Relaxed structures from a DFT study of these cases:
- cleavage on the (111) plane of SiC (F-43m)
- the (111) surface of SiC (F-43m); cut between atomic planes 1.89 Å apart, with Si outermost on one side and C on the other

They can include metastable forms, forms that only their symmetry keeps from distorting, and reference structures, such as a clean host or a free molecule. Many lattices were held, and may come from another functional. Learned potentials proposed many of the starting structures, and made any amorphous part.

A slab (8 C and 8 Si atoms), relaxed in r2SCAN with the first 4 atoms held:
16
Lattice="3.0794 0 0 1.5397 2.6668 0 0 0 30.7" pbc="T T F"
C 1.54 0.889 13.793
Si 3.079 1.778 14.421
C 3.079 1.778 16.307
Si 0 0 16.936
C 1.54 0.889 6.433
Si 3.079 1.778 6.797
C 3.079 1.778 8.789
Si 0 0 9.375
C 0 0 11.283
Si 1.54 0.889 11.898
C 0 0 18.831
Si 1.54 0.889 19.449
C 1.54 0.889 21.351
Si 3.079 1.778 21.963
C 3.079 1.778 23.886
Si 0 0 24.393

A slab (8 C and 8 Si atoms, net moment 2 μB), relaxed in r2SCAN with the first 4 atoms held:
16
Lattice="3.0794 0 0 1.5397 2.6668 0 0 0 30.7" pbc="T T F"
C 1.54 0.888 13.793
Si 3.079 1.777 14.421
C 3.079 1.777 16.307
Si 1.54 2.666 16.936
C 1.54 0.888 6.412
Si 3.079 1.777 6.834
C 3.079 1.777 8.777
Si 1.54 2.666 9.387
C 1.54 2.666 11.28
Si 1.54 0.888 11.905
C 1.54 2.666 18.823
Si 1.54 0.889 19.45
C 1.54 0.889 21.339
Si 3.079 1.777 21.964
C 3.079 1.777 23.858
Si 1.54 2.666 24.471

A slab (32 C and 32 Si atoms), relaxed in r2SCAN with the first 16 atoms held:
64
Lattice="6.1588 0 0 3.0794 5.3336 0 0 0 30.7" pbc="T T F"
C 1.54 0.889 13.793
C 4.619 0.889 13.793
C 3.079 3.556 13.793
C 6.159 3.556 13.793
Si 3.079 1.778 14.421
Si 6.159 1.778 14.421
Si 4.619 4.445 14.421
Si 7.698 4.445 14.421
C 3.079 1.778 16.307
C 6.159 1.778 16.307
C 4.619 4.445 16.307
C 7.698 4.445 16.307
Si 0 0 16.936
Si 3.079 0 16.936
Si 1.54 2.667 16.936
Si 4.619 2.667 16.936
C 1.54 0.889 6.433
C 4.619 0.889 6.433
C 3.079 3.556 6.433
C 6.159 3.556 6.433
Si 3.079 1.778 6.797
Si 6.159 1.778 6.797
Si 4.619 4.445 6.797
Si 7.698 4.445 6.797
C 3.079 1.778 8.788
C 6.159 1.778 8.788
C 4.619 4.445 8.788
C 7.698 4.445 8.788
Si 0 0 9.375
Si 3.079 0 9.375
Si 1.54 2.667 9.375
Si 4.619 2.667 9.375
C 0 0 11.282
C 3.079 0 11.282
C 1.54 2.667 11.282
C 4.619 2.667 11.282
Si 1.54 0.889 11.898
Si 4.619 0.889 11.898
Si 3.079 3.556 11.898
Si 6.159 3.556 11.898
C 0 0 18.831
C 3.079 0 18.831
C 1.54 2.667 18.831
C 4.619 2.667 18.831
Si 1.54 0.889 19.449
Si 4.619 0.889 19.449
Si 3.079 3.556 19.449
Si 6.159 3.556 19.449
C 1.54 0.889 21.351
C 4.619 0.889 21.351
C 3.079 3.556 21.351
C 6.159 3.556 21.351
Si 3.079 1.778 21.963
Si 6.159 1.778 21.963
Si 4.619 4.445 21.963
Si 7.698 4.445 21.963
C 3.079 1.778 23.887
C 6.159 1.778 23.887
C 4.619 4.445 23.887
C 7.698 4.445 23.887
Si 0 0 24.395
Si 3.079 0 24.395
Si 1.54 2.667 24.395
Si 4.619 2.667 24.395

A slab (32 C and 32 Si atoms, net moment 8 μB), relaxed in r2SCAN with the first 16 atoms held:
64
Lattice="6.1588 0 0 3.0794 5.3336 0 0 0 30.7" pbc="T T F"
C 1.54 0.889 13.793
C 4.619 0.889 13.793
C 3.079 3.556 13.793
C 6.159 3.556 13.793
Si 3.079 1.778 14.421
Si 6.159 1.778 14.421
Si 4.619 4.445 14.421
Si 7.698 4.445 14.421
C 3.079 1.778 16.307
C 6.159 1.778 16.307
C 4.619 4.445 16.307
C 7.698 4.445 16.307
Si 0 0 16.936
Si 3.079 0 16.936
Si 1.54 2.667 16.936
Si 4.619 2.667 16.936
C 1.54 0.889 6.413
C 4.619 0.889 6.413
C 3.079 3.556 6.413
C 6.159 3.556 6.413
Si 3.079 1.778 6.835
Si 6.159 1.778 6.835
Si 4.619 4.445 6.835
Si 7.698 4.445 6.835
C 3.079 1.778 8.778
C 6.159 1.778 8.778
C 4.619 4.445 8.778
C 7.698 4.445 8.778
Si 0 0 9.387
Si 3.079 0 9.387
Si 1.54 2.667 9.387
Si 4.619 2.667 9.387
C 0 0 11.28
C 3.079 0 11.28
C 1.54 2.667 11.28
C 4.619 2.667 11.28
Si 1.54 0.889 11.905
Si 4.619 0.889 11.905
Si 3.079 3.556 11.905
Si 6.159 3.556 11.905
C 0 0 18.823
C 3.079 0 18.823
C 1.54 2.667 18.823
C 4.619 2.667 18.823
Si 1.54 0.889 19.45
Si 4.619 0.889 19.45
Si 3.079 3.556 19.45
Si 6.159 3.556 19.45
C 1.54 0.889 21.338
C 4.619 0.889 21.338
C 3.079 3.556 21.338
C 6.159 3.556 21.338
Si 3.079 1.778 21.964
Si 6.159 1.778 21.964
Si 4.619 4.445 21.964
Si 7.698 4.445 21.964
C 3.079 1.778 23.858
C 6.159 1.778 23.858
C 4.619 4.445 23.858
C 7.698 4.445 23.858
Si 0 0 24.472
Si 3.079 0 24.472
Si 1.54 2.667 24.472
Si 4.619 2.667 24.472

A slab (32 C and 32 Si atoms), relaxed in r2SCAN with the first 16 atoms held:
64
Lattice="6.1588 0 0 3.0794 5.3336 0 0 0 30.7" pbc="T T F"
C 1.539 0.889 13.793
C 4.619 0.889 13.793
C 3.079 3.556 13.793
C 6.159 3.556 13.793
Si 3.079 1.778 14.421
Si 6.159 1.778 14.421
Si 4.619 4.445 14.421
Si 7.698 4.445 14.421
C 3.079 1.778 16.307
C 6.159 1.778 16.307
C 4.619 4.445 16.307
C 7.698 4.445 16.307
Si 0 0 16.936
Si 3.079 0 16.936
Si 1.539 2.667 16.936
Si 4.619 2.667 16.936
C 3.079 2.653 6.09
C 6.159 2.653 6.09
Si 4.619 3.536 6.265
Si 7.698 3.536 6.265
Si 3.079 1.052 7.035
Si 6.159 1.052 7.035
C 4.619 5.214 7.101
C 7.698 5.214 7.101
C 4.619 4.529 8.695
C 7.698 4.529 8.695
C 3.079 1.704 8.809
C 6.159 1.704 8.809
Si 1.539 2.649 9.304
Si 4.619 2.649 9.304
Si 3.079 5.317 9.475
Si 6.159 5.317 9.475
C 4.619 2.685 11.235
C 7.698 2.685 11.235
C 3.079 5.32 11.325
C 6.159 5.32 11.325
Si 1.539 0.9 11.907
Si 4.619 0.9 11.907
Si 3.079 3.546 11.906
Si 6.159 3.546 11.906
C 3.079 0.013 18.845
C 6.159 0.013 18.845
C 1.539 2.658 18.802
C 4.619 2.658 18.802
Si 3.079 3.55 19.404
Si 6.159 3.55 19.404
Si 1.539 0.901 19.498
Si 4.619 0.901 19.498
C 3.079 3.546 21.231
C 6.159 3.546 21.231
C 1.539 0.906 21.471
C 4.619 0.906 21.471
Si 4.619 4.377 21.9
Si 7.698 4.377 21.9
Si 3.079 1.858 22.054
Si 6.159 1.858 22.054
C 3.079 2.381 24.014
C 6.159 2.381 24.014
Si 4.619 3.506 24.066
Si 7.698 3.506 24.066
Si 3.079 0.71 24.839
Si 6.159 0.71 24.839
C 4.619 5.155 24.953
C 7.698 5.155 24.953

A slab (16 C and 16 Si atoms, net moment 4 μB), relaxed in r2SCAN with the first 8 atoms held:
32
Lattice="3.0794 0 0 0 5.3336 0 0 0 30.7" pbc="T T F"
C 1.54 0.889 13.793
C 0 3.556 13.793
Si 0 1.778 14.421
Si 1.54 4.445 14.421
C 0 1.778 16.307
C 1.54 4.445 16.307
Si 0 0 16.936
Si 1.54 2.667 16.936
C 1.54 0.889 6.413
C 0 3.556 6.413
Si 0 1.778 6.835
Si 1.54 4.445 6.835
C 0 1.778 8.778
C 1.54 4.445 8.778
Si 0 0 9.387
Si 1.54 2.667 9.387
C 0 0 11.28
C 1.54 2.667 11.28
Si 1.54 0.889 11.905
Si 0 3.556 11.905
C 0 0 18.823
C 1.54 2.667 18.823
Si 1.54 0.889 19.45
Si 0 3.556 19.45
C 1.54 0.889 21.338
C 0 3.556 21.338
Si 0 1.778 21.964
Si 1.54 4.445 21.964
C 0 1.778 23.858
C 1.54 4.445 23.858
Si 0 0 24.472
Si 1.54 2.667 24.472

A slab (16 C and 16 Si atoms), relaxed in r2SCAN with the first 8 atoms held:
32
Lattice="3.0794 0 0 0 5.3336 0 0 0 30.7" pbc="T T F"
C 1.54 0.889 13.793
C 0 3.556 13.793
Si 0 1.778 14.421
Si 1.54 4.445 14.421
C 0 1.778 16.307
C 1.54 4.445 16.307
Si 0 0 16.936
Si 1.54 2.667 16.936
C 0 2.655 6.088
Si 1.54 3.538 6.265
Si 0 1.055 7.034
C 1.54 5.216 7.101
C 1.54 4.531 8.695
C 0 1.705 8.809
Si 1.54 2.65 9.304
Si 0 5.319 9.474
C 1.54 2.687 11.235
C 0 5.321 11.324
Si 1.54 0.902 11.907
Si 0 3.547 11.906
C 0 0.005 18.817
C 1.54 2.656 18.828
Si 0 3.564 19.424
Si 1.54 0.872 19.475
C 0 3.568 21.271
C 1.54 0.84 21.41
Si 0 1.804 21.93
Si 1.54 4.354 22.001
C 1.54 3.772 23.978
Si 0 2.64 24.068
Si 1.54 0.11 24.807
C 0 0.992 24.956

A slab (32 C and 32 Si atoms), relaxed in r2SCAN with the first 20 atoms held:
64
Lattice="6.1588 0 0 3.0794 5.3336 0 0 0 32.6" pbc="T T F"
Si 1.54 0.889 13.793
Si 4.619 0.889 13.793
Si 3.079 3.556 13.793
Si 6.159 3.556 13.793
C 1.54 0.889 15.679
C 4.619 0.889 15.679
C 3.079 3.556 15.679
C 6.159 3.556 15.679
Si 3.079 1.778 16.307
Si 6.159 1.778 16.307
Si 4.619 4.445 16.307
Si 7.698 4.445 16.307
C 3.079 1.778 18.193
C 6.159 1.778 18.193
C 4.619 4.445 18.193
C 7.698 4.445 18.193
Si 0 0 18.822
Si 3.079 0 18.822
Si 1.54 2.667 18.822
Si 4.619 2.667 18.822
Si 0 0 7.262
C 1.45 0.837 8.126
C 4.709 0.837 8.126
C 3.079 3.66 8.126
C 6.159 3.556 8.213
Si 3.079 1.778 8.506
Si 6.159 1.889 8.83
Si 4.715 4.389 8.83
Si 7.602 4.389 8.83
C 3.079 1.778 10.525
C 6.159 1.766 10.696
C 4.609 4.451 10.696
C 7.708 4.451 10.696
Si 0 0 11.307
Si 3.079 0.015 11.266
Si 1.553 2.66 11.266
Si 4.606 2.66 11.266
C 0 0 13.185
C 3.079 0.011 13.16
C 1.548 2.662 13.16
C 4.61 2.662 13.16
C 0 0 20.708
C 3.079 0 20.708
C 1.539 2.667 20.708
C 4.619 2.667 20.71
Si 1.54 0.889 21.348
Si 4.619 0.89 21.331
Si 3.08 3.556 21.331
Si 6.158 3.556 21.331
C 1.539 0.889 23.212
C 4.619 0.891 23.228
C 3.081 3.555 23.228
C 6.157 3.555 23.228
Si 7.698 4.445 23.786
Si 3.094 1.787 23.887
Si 6.144 1.787 23.887
Si 4.619 4.428 23.887
C 7.698 4.445 25.745
C 3.073 1.775 25.77
C 6.165 1.775 25.771
C 4.619 4.452 25.771
Si 0.048 0.028 26.022
Si 3.031 0.028 26.022
Si 1.539 2.612 26.022
